Relaxed structures from a DFT study of SiCl4 adsorbed on bare GaSb(110)

They can include metastable forms and reference structures, such as a clean host or a free molecule. Learned potentials proposed many of the starting structures, and made any amorphous part.

A slab (Cl4Ga30Sb30Si), relaxed in r2SCAN+rVV10 with the first 24 atoms held:
65
Lattice="12.9496 0 0 0 12.209 0 0 0 30" pbc="T T F"
Sb 2.157 4.775 5.002
Sb 6.475 4.777 5
Sb 10.793 4.775 5.002
Sb 2.159 10.876 5
Sb 6.475 10.875 5.001
Sb 10.791 10.876 5
Ga 0 3.484 5.759
Ga 4.317 3.487 5.758
Ga 8.633 3.487 5.758
Ga 0 9.585 5.756
Ga 4.316 9.586 5.758
Ga 8.633 9.586 5.758
Sb 0 1.48 7.437
Sb 4.318 1.482 7.436
Sb 8.632 1.482 7.436
Ga 2.156 6.043 7.356
Ga 6.475 6.041 7.355
Ga 10.794 6.043 7.356
Sb 0 7.59 7.443
Sb 4.316 7.584 7.438
Sb 8.634 7.584 7.438
Ga 2.16 12.147 7.351
Ga 6.475 12.145 7.352
Ga 10.789 12.147 7.351
Ga 0.006 3.045 9.579
Ga 4.317 3.036 9.589
Ga 8.628 3.046 9.579
Sb 2.161 4.587 9.591
Sb 6.472 4.587 9.591
Sb 10.792 4.583 9.594
Ga -0.001 9.137 9.597
Ga 4.317 9.132 9.589
Ga 8.634 9.132 9.593
Sb 2.162 10.676 9.586
Sb 6.473 10.675 9.586
Sb 10.79 10.679 9.577
Sb 0.015 1.471 11.708
Sb 4.317 1.478 11.738
Sb 8.618 1.473 11.709
Sb 4.317 7.587 11.747
Ga 2.153 6.049 11.83
Ga 6.48 6.05 11.83
Ga 10.791 6.035 11.841
Sb 8.641 7.592 11.754
Sb 12.942 7.592 11.756
Ga 2.166 12.134 11.821
Ga 6.468 12.133 11.821
Ga 10.791 12.17 11.783
Ga 0.014 3.453 13.399
Ga 4.317 3.481 13.418
Ga 8.62 3.454 13.4
Ga 4.317 9.587 13.431
Ga 8.65 9.602 13.436
Ga 12.934 9.604 13.435
Sb 10.792 10.95 14.135
Sb 10.793 4.703 14.163
Sb 2.153 4.762 14.176
Sb 6.48 4.763 14.176
Sb 2.159 10.88 14.184
Sb 6.476 10.881 14.184
Cl 9.09 7.697 16.019
Cl 12.451 7.715 16.059
Si 10.757 7.851 17.176
Cl 10.735 9.629 18.127
Cl 10.748 6.336 18.507

A slab (Cl4Ga30Sb30Si), relaxed in r2SCAN+rVV10 with the first 24 atoms held:
65
Lattice="12.9496 0 0 0 12.209 0 0 0 30" pbc="T T F"
Sb 2.157 4.775 5.002
Sb 6.475 4.777 5
Sb 10.793 4.775 5.002
Sb 2.159 10.876 5
Sb 6.475 10.875 5.001
Sb 10.791 10.876 5
Ga 0 3.484 5.759
Ga 4.317 3.487 5.758
Ga 8.633 3.487 5.758
Ga 0 9.585 5.756
Ga 4.316 9.586 5.758
Ga 8.633 9.586 5.758
Sb 0 1.48 7.437
Sb 4.318 1.482 7.436
Sb 8.632 1.482 7.436
Ga 2.156 6.043 7.356
Ga 6.475 6.041 7.355
Ga 10.794 6.043 7.356
Sb 0 7.59 7.443
Sb 4.316 7.584 7.438
Sb 8.634 7.584 7.438
Ga 2.16 12.147 7.351
Ga 6.475 12.145 7.352
Ga 10.789 12.147 7.351
Ga 4.31 3.044 9.58
Ga 8.637 3.043 9.58
Ga 12.948 3.034 9.589
Sb 2.153 4.585 9.591
Sb 6.474 4.582 9.593
Sb 10.793 4.585 9.591
Ga -0.001 9.137 9.594
Ga 4.317 9.132 9.593
Ga 8.633 9.132 9.591
Sb 2.158 10.676 9.585
Sb 6.475 10.676 9.576
Sb 10.792 10.678 9.587
Sb 0.001 1.474 11.736
Sb 4.303 1.471 11.709
Sb 8.643 1.471 11.711
Sb 12.945 7.586 11.749
Ga 2.158 6.047 11.828
Ga 6.473 6.036 11.838
Ga 10.782 6.047 11.829
Sb 4.319 7.589 11.754
Sb 8.622 7.592 11.751
Ga 2.153 12.133 11.818
Ga 10.796 12.135 11.823
Ga 6.473 12.163 11.783
Ga 0.007 3.477 13.416
Ga 4.303 3.454 13.397
Ga 8.641 3.455 13.402
Ga 4.32 9.604 13.424
Ga 8.61 9.592 13.447
Ga 12.944 9.587 13.432
Sb 6.462 10.94 14.136
Sb 6.47 4.71 14.161
Sb 2.165 4.763 14.176
Sb 10.789 4.754 14.171
Sb 2.153 10.88 14.183
Sb 10.785 10.879 14.182
Cl 8.392 7.659 15.929
Cl 5.061 7.768 16.256
Si 6.839 7.933 17.221
Cl 6.996 9.764 18.052
Cl 6.947 6.505 18.642

A slab (Cl4Ga30Sb30Si), relaxed in r2SCAN+rVV10 with the first 24 atoms held:
65
Lattice="12.9496 0 0 0 12.209 0 0 0 30" pbc="T T F"
Sb 2.157 4.775 5.002
Sb 6.475 4.777 5
Sb 10.793 4.775 5.002
Sb 2.159 10.876 5
Sb 6.475 10.875 5.001
Sb 10.791 10.876 5
Ga 0 3.484 5.759
Ga 4.317 3.487 5.758
Ga 8.633 3.487 5.758
Ga 0 9.585 5.756
Ga 4.316 9.586 5.758
Ga 8.633 9.586 5.758
Sb 0 1.48 7.437
Sb 4.318 1.482 7.436
Sb 8.632 1.482 7.436
Ga 2.156 6.043 7.356
Ga 6.475 6.041 7.355
Ga 10.794 6.043 7.356
Sb 0 7.59 7.443
Sb 4.316 7.584 7.438
Sb 8.634 7.584 7.438
Ga 2.16 12.147 7.351
Ga 6.475 12.145 7.352
Ga 10.789 12.147 7.351
Ga 0.001 3.026 9.594
Ga 4.316 3.027 9.593
Ga 8.633 3.027 9.589
Sb 2.158 4.571 9.578
Sb 6.477 4.569 9.587
Sb 10.79 4.569 9.587
Ga 8.633 9.142 9.589
Ga 4.322 9.151 9.578
Ga 12.944 9.155 9.583
Sb 2.16 10.69 9.592
Sb 6.478 10.692 9.59
Sb 10.787 10.694 9.59
Sb 8.633 1.483 11.748
Sb 4.331 7.577 11.708
Sb 8.634 7.582 11.737
Sb 12.935 7.577 11.709
Sb 0.008 1.487 11.756
Sb 4.309 1.488 11.754
Ga 6.482 6.029 11.821
Ga 10.785 6.029 11.821
Ga 2.159 6.065 11.783
Ga 2.159 12.14 11.841
Ga 6.47 12.154 11.829
Ga 10.796 12.154 11.83
Ga 0.016 3.499 13.435
Ga 4.301 3.498 13.436
Ga 8.633 3.483 13.432
Ga 4.33 9.558 13.399
Ga 8.634 9.585 13.417
Ga 12.937 9.558 13.4
Sb 2.158 4.845 14.135
Sb 6.474 4.777 14.184
Sb 10.791 4.777 14.184
Sb 2.159 10.808 14.163
Sb 6.47 10.866 14.175
Sb 10.797 10.866 14.176
Cl 3.871 1.595 16.02
Cl 0.509 1.61 16.064
Si 2.205 1.752 17.178
Cl 2.227 3.532 18.124
Cl 2.218 0.241 18.515
